Relaxed structures from a DFT study of antisite disorder in Al3Nb (I4/mmm); D022 structure, long-range order parameter 0.50, where 1 is ordered and 0 random

They can include metastable forms, forms that only their symmetry keeps from distorting, and reference structures, such as a clean host or a free molecule. Many lattices were held, and may come from another functional. Learned potentials proposed many of the starting structures, and made any amorphous part.

A periodic cell (144 Al and 48 Nb atoms), relaxed in PBEsol with the lattice free:
192
Lattice="-7.9489 7.9633 -8.2023 4.0223 11.9755 8.1864 11.9147 4.0214 -8.1587" pbc="T T T"
Al 2.044 11.943 -14.262
Al 3.937 13.88 -14.261
Al 4.001 15.924 -12.286
Nb 2.165 10.015 -12.227
Nb 5.985 9.954 -12.219
Nb 2.032 13.977 -12.2
Al 6.01 14 -12.184
Al 5.964 17.914 -12.243
Al 7.969 8.016 -12.133
Al 4.053 11.994 -12.136
Al 2.005 8.093 -10.218
Al -0.004 10.072 -10.242
Al 6.017 12.004 -10.161
Al -0.082 13.827 -10.236
Al 8.044 14.116 -10.205
Al 5.986 16.022 -10.188
Al 3.973 17.937 -10.204
Al 4.015 10.021 -10.115
Nb 7.985 9.975 -10.09
Nb 2.021 12.003 -10.1
Al 4.014 14.001 -10.118
Al 2.056 15.926 -10.136
Nb 6.027 8.028 -10.017
Nb -0.09 7.994 -8.296
Nb 11.889 4.075 -8.16
Al 9.928 5.935 -8.199
Nb -3.954 8.025 -8.202
Nb -4.085 11.821 -8.175
Al -0.028 12.079 -8.194
Al 2.081 17.942 -8.165
Al 8.151 20.068 -8.172
Al 6.077 21.935 -8.167
Al 5.997 5.98 -8.111
Nb 3.914 8.001 -8.122
Al 8.039 8.012 -8.139
Al -5.952 9.865 -8.068
Al -2.011 9.994 -8.14
Al 5.992 10.042 -8.116
Al 1.97 10.059 -8.137
Nb 7.994 12.128 -8.119
Al 2.111 14.033 -8.126
Al 6.022 14.008 -8.066
Nb 7.936 15.991 -8.089
Nb 4.152 16.081 -8.065
Al 6.085 18.067 -8.135
Nb 4.069 19.959 -8.133
Nb 10.07 9.939 -8.03
Nb 4.067 12.059 -8.018
Al 5.927 3.902 -6.227
Al -3.97 6.01 -6.182
Al -0.053 6.024 -6.185
Al 5.991 7.933 -6.156
Al -0.027 10.007 -6.185
Al 8.011 10.002 -6.151
Al -2.087 11.993 -6.184
Al 1.975 12.061 -6.17
Al 0.015 14.009 -6.227
Al 7.997 5.933 -6.131
Al 3.868 5.997 -6.14
Al -5.91 7.926 -6.1
Al -2.018 7.916 -6.134
Al 9.995 7.882 -6.093
Nb 1.923 8.022 -6.148
Al 3.992 9.941 -6.074
Al 11.973 9.955 -6.083
Al -5.953 11.885 -6.131
Al 9.988 11.976 -6.09
Al 2.064 15.986 -6.116
Al 9.986 16.036 -6.081
Al 8.039 18.051 -6.123
Al 6.074 20.046 -6.087
Al 10.046 20.03 -6.138
Al 4.05 21.929 -6.103
Al 8.069 22.05 -6.123
Nb -3.961 9.926 -5.961
Nb 6.029 11.978 -5.974
Al 7.95 14.021 -6.021
Al 4.097 14.059 -6.042
Al 6.005 16.011 -6.009
Al 4.045 18.027 -6.045
Nb -1.939 14.088 -4.3
Al -0.07 3.895 -4.169
Nb 7.843 3.936 -4.158
Al 3.837 3.978 -4.176
Al 5.904 5.894 -4.161
Al 1.921 10.029 -4.184
Al -0.07 12.036 -4.231
Nb 3.939 11.98 -4.151
Nb -1.969 5.845 -4.12
Nb 1.836 5.896 -4.093
Al -3.898 7.907 -4.058
Al -0.064 7.94 -4.139
Al 3.911 7.932 -4.136
Nb 6.122 9.773 -4.112
Nb 9.917 9.814 -4.095
Al -1.982 10.041 -4.063
Al -3.875 12.045 -4.134
Al 11.953 11.962 -4.058
Al 2.038 14.018 -4.077
Al 0.029 16.011 -4.114
Nb 8.018 16.082 -4.095
Al 2.032 17.982 -4.09
Nb 10.069 18.094 -4.068
Al 7.977 7.851 -4.033
Al 8.02 11.911 -4.043
Nb 5.996 14.032 -3.99
Al 9.959 14.016 -4.037
Al 4.003 15.964 -3.96
Al 11.949 15.976 -4.027
Al 6.005 18.037 -4.047
Nb 3.993 20.042 -4.045
Al 8.076 20.021 -4
Al 3.997 9.971 -2.17
Al 0.045 1.934 -2.076
Al 3.863 1.986 -2.079
Al 1.928 3.9 -2.051
Al 5.832 3.969 -2.08
Al 3.871 5.929 -2.069
Al 1.902 7.948 -2.11
Al 5.909 7.905 -2.064
Al -0.04 9.996 -2.141
Al 5.995 11.909 -2.104
Nb 10.006 11.946 -2.135
Al 2.006 11.968 -2.105
Nb -1.921 12.144 -2.142
Al 8.042 13.928 -2.111
Al 0.071 14.008 -2.091
Nb -1.912 15.884 -2.054
Al 2.036 15.975 -2.059
Al -3.868 17.982 -2.065
Al -0.026 18.009 -2.103
Al 4.027 17.989 -2.056
Al 1.947 20.064 -2.102
Al -1.925 3.954 -1.988
Al -0.033 5.925 -2.011
Al -1.953 7.9 -1.997
Al 8.022 9.917 -2.03
Al 13.945 12.055 -2.03
Al 4.002 13.917 -2.02
Al -3.935 13.992 -2.038
Al 11.993 13.964 -2.043
Al 13.974 15.917 -2.022
Al 6.023 16.015 -2.049
Al 9.996 16.014 -2.006
Al 8.062 18.022 -2.025
Al 11.954 17.946 -1.95
Nb 3.867 8.093 -0.106
Al 5.94 10.001 -0.103
Al -1.96 10.067 -0.054
Nb 0.038 11.898 -0.061
Al -1.921 13.946 -0.051
Al 6.002 13.918 -0.124
Al 0.031 16.013 -0.085
Al -1.909 18.044 -0.112
Al 2.025 17.965 -0.077
Nb 0.058 3.768 0.03
Nb 1.919 5.952 -0.028
Nb 5.819 5.989 0.019
Al 7.903 7.915 -0.041
Nb -0.008 8.136 0.007
Al 1.998 10.015 -0.001
Nb 8.057 11.892 -0.05
Al 3.982 11.998 0.007
Al 1.971 13.969 -0.035
Al 9.972 13.968 -0.039
Al 3.997 15.924 0.001
Al 7.897 16.046 0.01
Al 5.925 18.004 -0.023
Nb 12.041 15.899 0.066
Nb 7.885 14.005 1.834
Al 5.872 8.057 1.926
Al 3.903 6.057 2.012
Al 7.961 9.935 2.002
Al 3.97 9.962 1.991
Al 6.021 11.933 1.963
Al 1.983 11.969 2.017
Al 0.021 13.929 1.992
Al 3.971 13.934 1.988
Al 1.968 15.965 1.981
Al 5.906 15.973 1.977
Al 0.035 10.005 2.09
Al 9.934 12.063 2.06
Nb 1.955 7.977 2.15
Nb 5.943 9.977 4.026
Al 4.048 11.967 4.029
Al 7.893 11.982 3.988
Nb 5.943 13.955 3.987
Nb 9.744 14.017 4.024
Al 3.973 7.993 4.088
Nb 2.123 10.048 4.065
Al 1.988 13.892 4.092
Al 5.991 12.006 6.118

A periodic cell (144 Al and 48 Nb atoms), relaxed in PBEsol with the lattice free:
192
Lattice="13.8563 -1.99 -4.1621 -1.9646 5.955 -12.4293 5.9217 13.8782 4.1318" pbc="T T T"
Nb 13.782 7.946 -14.653
Al 9.875 3.99 -14.563
Al 11.819 5.977 -14.588
Al 7.948 5.99 -14.546
Nb 13.788 5.972 -12.575
Al 4.008 7.912 -12.592
Al 11.872 3.971 -12.53
Nb 9.877 5.937 -12.49
Nb 1.994 5.965 -12.517
Nb 5.992 5.972 -12.473
Al 11.825 7.902 -12.483
Nb 13.805 9.813 -12.499
Nb 5.959 9.854 -12.513
Al 15.88 15.763 -12.488
Al 7.913 4.038 -12.423
Nb 9.855 9.828 -12.429
Al 7.949 11.85 -12.375
Al 11.857 11.865 -12.412
Al 15.806 11.86 -12.413
Nb 13.834 13.841 -12.411
Al 7.933 7.917 -12.348
Al 0.021 6.06 -10.479
Al 11.833 2.062 -10.438
Al 9.867 3.98 -10.354
Al 13.817 4.043 -10.431
Al 1.962 4.08 -10.384
Al 11.815 5.895 -10.397
Al 3.97 6.058 -10.437
Al 13.869 7.8 -10.437
Al 5.971 7.944 -10.378
Al 2.003 8.005 -10.417
Al 11.965 9.845 -10.405
Al 3.989 9.874 -10.445
Al 15.78 9.894 -10.437
Nb 2.009 11.95 -10.395
Al 5.996 11.863 -10.353
Al 5.959 15.78 -10.372
Al 13.832 15.839 -10.38
Al 17.778 15.808 -10.364
Al 11.876 17.855 -10.39
Al 5.957 4.014 -10.324
Al 7.961 5.991 -10.33
Nb 9.988 8.025 -10.258
Al 7.915 9.896 -10.331
Nb 10.04 11.778 -10.259
Nb 13.786 11.828 -10.299
Nb 3.996 13.804 -10.27
Al 7.961 13.803 -10.328
Al 11.86 13.909 -10.33
Al 15.777 13.899 -10.336
Al 9.878 15.819 -10.341
Al 1.961 6.062 -8.357
Al 2.01 9.916 -8.372
Al 13.831 13.952 -8.378
Al 9.849 1.977 -8.301
Al 13.839 1.975 -8.305
Al 5.937 2.106 -8.299
Nb 11.858 3.885 -8.339
Al 3.862 4.111 -8.295
Al 5.954 5.945 -8.283
Al 13.814 5.914 -8.324
Al 9.978 5.963 -8.33
Nb 4.034 7.931 -8.291
Al 11.978 7.922 -8.336
Al 15.775 7.899 -8.321
Al 13.896 9.911 -8.335
Al 3.938 11.862 -8.296
Al 15.827 11.94 -8.309
Al 9.939 13.881 -8.257
Al 17.768 13.999 -8.28
Nb 11.884 15.982 -8.272
Nb 15.733 16.018 -8.344
Nb 9.852 17.845 -8.302
Al 0.073 4.011 -8.232
Nb 7.959 4.026 -8.208
Nb 7.928 7.9 -8.209
Al 5.951 9.913 -8.249
Al 9.955 9.908 -8.217
Nb 7.972 11.837 -8.229
Al 11.91 11.916 -8.239
Al 5.986 13.82 -8.171
Nb 4.054 15.822 -8.177
Nb 7.896 15.793 -8.239
Al 5.937 17.842 -8.224
Al 9.878 0.045 -6.258
Al 11.847 2.024 -6.251
Al 11.892 5.922 -6.321
Al 1.987 7.883 -6.289
Al 9.977 7.902 -6.254
Al 15.842 9.928 -6.263
Al 15.742 13.98 -6.262
Al 3.971 1.993 -6.196
Al 7.964 1.992 -6.22
Al 9.919 3.938 -6.211
Al 1.982 4.005 -6.156
Al 5.96 3.998 -6.195
Al 13.781 3.958 -6.229
Al 7.92 5.916 -6.209
Nb 15.72 5.928 -6.239
Al 3.952 5.992 -6.172
Al 5.881 7.986 -6.2
Al 13.838 7.951 -6.228
Al 7.916 9.91 -6.185
Al 11.889 9.939 -6.231
Nb 3.891 10.002 -6.217
Al 6.003 11.841 -6.223
Al 13.848 11.999 -6.225
Al 17.796 11.97 -6.191
Al 11.856 14.01 -6.22
Al 13.827 15.947 -6.201
Al 9.888 11.942 -6.141
Al 7.962 13.862 -6.14
Al 3.989 13.951 -6.116
Nb 9.774 15.979 -6.071
Nb 6.024 15.902 -6.004
Al 11.842 -0.026 -4.267
Nb 7.989 7.883 -4.278
Al 7.999 -0.003 -4.152
Al 5.994 1.892 -4.151
Nb 9.926 1.938 -4.198
Al 13.812 1.99 -4.238
Nb 4.028 3.912 -4.16
Al 9.959 5.94 -4.179
Nb 1.872 5.956 -4.164
Nb 5.929 6.03 -4.166
Nb 13.732 5.992 -4.218
Al 15.839 7.877 -4.175
Al 11.894 7.969 -4.158
Al 9.845 9.896 -4.163
Nb 13.865 10.011 -4.233
Nb 17.724 9.978 -4.162
Al 3.934 11.908 -4.167
Al 15.837 11.982 -4.154
Al 17.802 13.965 -4.16
Al 1.987 1.961 -4.145
Al 7.966 3.992 -4.09
Al 11.825 3.965 -4.123
Al 3.827 8 -4.106
Nb 5.892 9.889 -4.118
Al 11.845 11.864 -4.135
Al 7.867 11.968 -4.111
Al 5.888 13.946 -4.056
Nb 13.779 13.871 -4.135
Nb 10.039 13.885 -4.041
Al 7.916 15.851 -4.018
Nb 3.967 1.917 -2.227
Al 2.013 3.97 -2.161
Al 3.911 5.964 -2.154
Al 7.878 9.896 -2.168
Al 5.959 -0.048 -2.095
Al 8.008 1.936 -2.101
Al 0.009 1.967 -2.129
Al 11.794 1.966 -2.112
Al 9.907 3.872 -2.115
Al 5.978 4.044 -2.127
Al 13.805 4.004 -2.097
Nb 8.092 5.94 -2.101
Nb 11.785 5.933 -2.078
Al 15.752 5.921 -2.146
Al 6.003 7.875 -2.122
Al 13.83 7.901 -2.104
Al 9.93 7.969 -2.111
Al 15.835 9.752 -2.108
Al 3.89 9.857 -2.062
Al 11.941 9.92 -2.088
Al 5.854 11.882 -2.104
Al 9.899 11.869 -2.065
Al 13.909 11.872 -2.076
Al 17.803 11.853 -2.103
Al 7.906 13.826 -2.04
Al 11.941 13.891 -2.035
Al 5.916 15.886 -1.985
Al 2.001 2.01 -0.145
Nb 4.065 3.906 -0.146
Al 3.936 7.897 -0.075
Nb 8 7.92 -0.064
Nb 5.913 9.868 -0.146
Nb 7.891 11.754 -0.06
Al 19.728 11.876 -0.088
Al 2 5.957 -0.037
Al 5.984 5.965 0
Nb 11.855 7.955 -0.036
Al 9.941 9.937 -0.035
Al 13.852 9.858 -0.001
Al 15.837 11.83 -0.05
Al 12.001 11.916 -0.034
Al 9.857 13.728 0.05
Al 5.937 13.845 0.044
Al 7.898 13.768 2.013
Nb 3.983 9.723 2.079
Al 5.933 11.753 2.052
Al 9.817 11.804 2.086

A periodic cell (144 Al and 48 Nb atoms), relaxed in PBEsol with the lattice free:
192
Lattice="-1.9786 -13.9095 -4.1329 13.8518 -1.9691 -4.1905 5.8652 -5.9394 12.3602" pbc="T T T"
Al 9.805 -15.904 -6.255
Al 11.855 -13.824 -6.282
Al 7.867 -13.868 -6.217
Al 11.933 -9.921 -6.185
Nb 9.871 -11.895 -6.142
Al 11.834 -15.845 -4.329
Al 7.867 -15.832 -4.191
Nb 5.903 -13.859 -4.162
Al 9.902 -13.836 -4.211
Al 3.97 -11.956 -4.179
Al 11.906 -11.937 -4.214
Al 9.92 -9.904 -4.186
Al 11.976 -7.997 -4.154
Al 13.811 -5.97 -4.235
Al 1.843 -13.876 -4.106
Al 7.911 -11.88 -4.128
Nb 5.87 -9.987 -4.056
Al 9.904 -6.075 -4.149
Al 11.814 -4.007 -4.128
Al 7.842 -7.966 -4.047
Nb 11.813 -17.725 -2.347
Al 9.792 -15.861 -2.2
Al 13.882 -15.87 -2.202
Nb 11.852 -13.987 -2.237
Al -0.059 -13.874 -2.172
Al 5.885 -15.812 -2.077
Al 3.92 -13.897 -2.138
Al 7.827 -13.885 -2.091
Al 13.82 -11.958 -2.135
Al 9.899 -11.907 -2.138
Al 2.003 -11.839 -2.105
Al 0.044 -9.885 -2.107
Al 11.934 -9.939 -2.146
Al 2.004 -7.974 -2.113
Al 9.886 -7.991 -2.134
Al 11.886 -5.973 -2.117
Al 7.842 -5.917 -2.062
Al 13.795 -3.972 -2.107
Al 5.988 -3.892 -2.068
Al 9.801 -3.93 -2.14
Al 7.913 -1.968 -2.115
Al 5.809 -11.949 -2.042
Al 3.952 -9.984 -2.026
Al 7.815 -9.978 -2.039
Al 13.894 -7.995 -2.046
Nb 4.041 -5.958 -2.027
Nb 5.905 -7.933 -1.917
Al 13.826 -17.796 -0.182
Nb 0.099 -15.746 -0.163
Al 9.872 -17.781 -0.126
Nb 11.856 -15.886 -0.122
Nb 3.876 -15.754 -0.07
Al 1.967 -13.862 -0.15
Al 9.837 -13.93 -0.132
Al 13.829 -13.893 -0.068
Nb 11.773 -12.001 -0.109
Nb 0.069 -11.907 -0.092
Al 9.899 -9.952 -0.059
Al 13.767 -9.953 -0.059
Nb 11.78 -7.894 -0.109
Al 9.765 -5.98 -0.088
Nb 13.975 -5.966 -0.068
Nb 11.659 -4.004 -0.1
Nb 7.865 -15.859 -0.036
Al 5.878 -13.878 -0.018
Nb 3.869 -12.002 0.047
Al 7.808 -11.894 0.008
Al 15.83 -11.826 0.001
Al 5.772 -9.955 0.032
Al 7.86 -8.09 -0.016
Nb 0.126 -8.019 0.043
Al 3.857 -7.926 0.001
Al 2.013 -5.948 0.021
Al 5.968 -5.94 0.025
Nb 4.025 -3.94 -0.001
Al 1.956 -2.057 -0.042
Al 5.93 -1.91 -0.018
Al 2.029 -9.967 0.114
Nb 7.922 -3.901 0.065
Al 13.856 -19.798 1.947
Al 11.847 -5.899 1.933
Al 15.822 -5.82 1.935
Nb 3.909 -1.948 1.903
Al 7.826 -17.819 1.967
Al 11.908 -17.8 1.99
Al 15.734 -17.812 1.998
Al 5.878 -15.863 1.989
Al 13.836 -15.875 1.991
Al 1.965 -15.804 1.974
Al 9.858 -15.828 1.982
Al 7.856 -13.948 2.01
Al 11.879 -13.927 2.016
Al 15.747 -13.922 1.975
Al 9.888 -11.967 2.011
Nb 13.825 -11.862 1.964
Al 7.808 -9.973 2.023
Al 15.835 -9.893 2.018
Al 5.864 -7.959 2.026
Al 9.87 -7.965 1.969
Al 13.783 -7.877 1.992
Al 3.947 -5.962 2.048
Al 7.883 -5.975 1.973
Al 1.982 -3.962 2.048
Al 5.902 -3.893 2.039
Al 9.861 -3.877 2.031
Al 3.901 -13.936 2.077
Al 1.948 -12.012 2.095
Al 5.82 -12.005 2.12
Al 3.923 -9.978 2.115
Nb 11.87 -9.914 2.075
Nb 2.04 -7.99 2.13
Al 15.745 -19.861 4.05
Al 11.826 -19.795 4.026
Nb 1.947 -17.795 3.986
Al 11.876 -11.922 4.026
Nb 9.744 -9.968 4.02
Al 7.84 -7.961 4.01
Al 11.894 -7.858 4.008
Al 15.787 -7.837 4.031
Al 9.83 -5.94 4.013
Nb 13.841 -5.72 3.956
Nb 7.798 -4.014 4.003
Nb 5.818 -17.806 4.138
Al 9.918 -17.789 4.062
Nb 13.8 -17.839 4.118
Nb 17.625 -17.744 4.12
Al 3.89 -15.886 4.149
Al 11.849 -15.843 4.078
Nb 1.937 -13.978 4.107
Nb 5.881 -14.015 4.145
Nb 9.819 -13.932 4.075
Nb 13.836 -13.947 4.1
Nb 17.693 -13.867 4.086
Al 7.804 -11.966 4.103
Al 15.71 -11.897 4.06
Al 13.847 -9.9 4.051
Al 17.675 -9.922 4.149
Al 2.011 -6.01 4.109
Al 5.966 -5.958 4.105
Al 7.841 -15.901 4.167
Al 15.747 -15.85 4.157
Al 3.903 -12.036 4.167
Al 5.831 -9.989 4.194
Nb 4.065 -7.837 4.182
Nb 3.995 -4.044 4.187
Nb 11.826 -9.869 5.964
Al 13.806 -7.786 5.99
Al 11.839 -5.857 6.05
Al 9.86 -19.862 6.111
Al 13.713 -11.968 6.146
Al 9.94 -11.917 6.105
Al 15.689 -9.947 6.122
Al 9.879 -7.902 6.086
Al 3.757 -17.874 6.217
Al 7.831 -17.89 6.169
Al 11.854 -17.83 6.182
Al 13.742 -15.86 6.216
Al 5.849 -15.836 6.235
Al 9.89 -15.845 6.166
Al 3.826 -13.907 6.22
Al 11.832 -13.921 6.166
Al 15.751 -13.901 6.158
Nb 7.919 -13.836 6.213
Al 5.845 -11.954 6.211
Al 17.75 -11.932 6.158
Al 3.885 -9.929 6.206
Al 7.9 -9.909 6.176
Nb 17.673 -8.079 6.231
Al 3.91 -5.955 6.221
Al 7.921 -5.885 6.172
Al 5.931 -3.896 6.156
Al 5.886 -7.893 6.273
Al 13.799 -9.903 8.118
Nb 11.907 -7.9 8.097
Nb 7.944 -7.832 8.149
Nb 5.795 -17.816 8.202
Nb 7.965 -15.92 8.151
Al 5.907 -13.859 8.198
Al 7.993 -11.921 8.248
Nb 11.838 -11.866 8.215
Al 9.909 -9.888 8.177
Nb 15.686 -7.849 8.159
Nb 9.956 -5.828 8.158
Al 9.867 -13.875 8.302
Al 5.907 -9.908 8.272
Al 5.796 -5.947 8.342
Al 7.941 -9.901 10.239
Al 9.892 -7.951 10.186
Al 7.904 -5.912 10.243
Al 5.891 -11.955 10.306
Al 5.935 -7.923 10.259
Al 5.886 -5.982 12.283
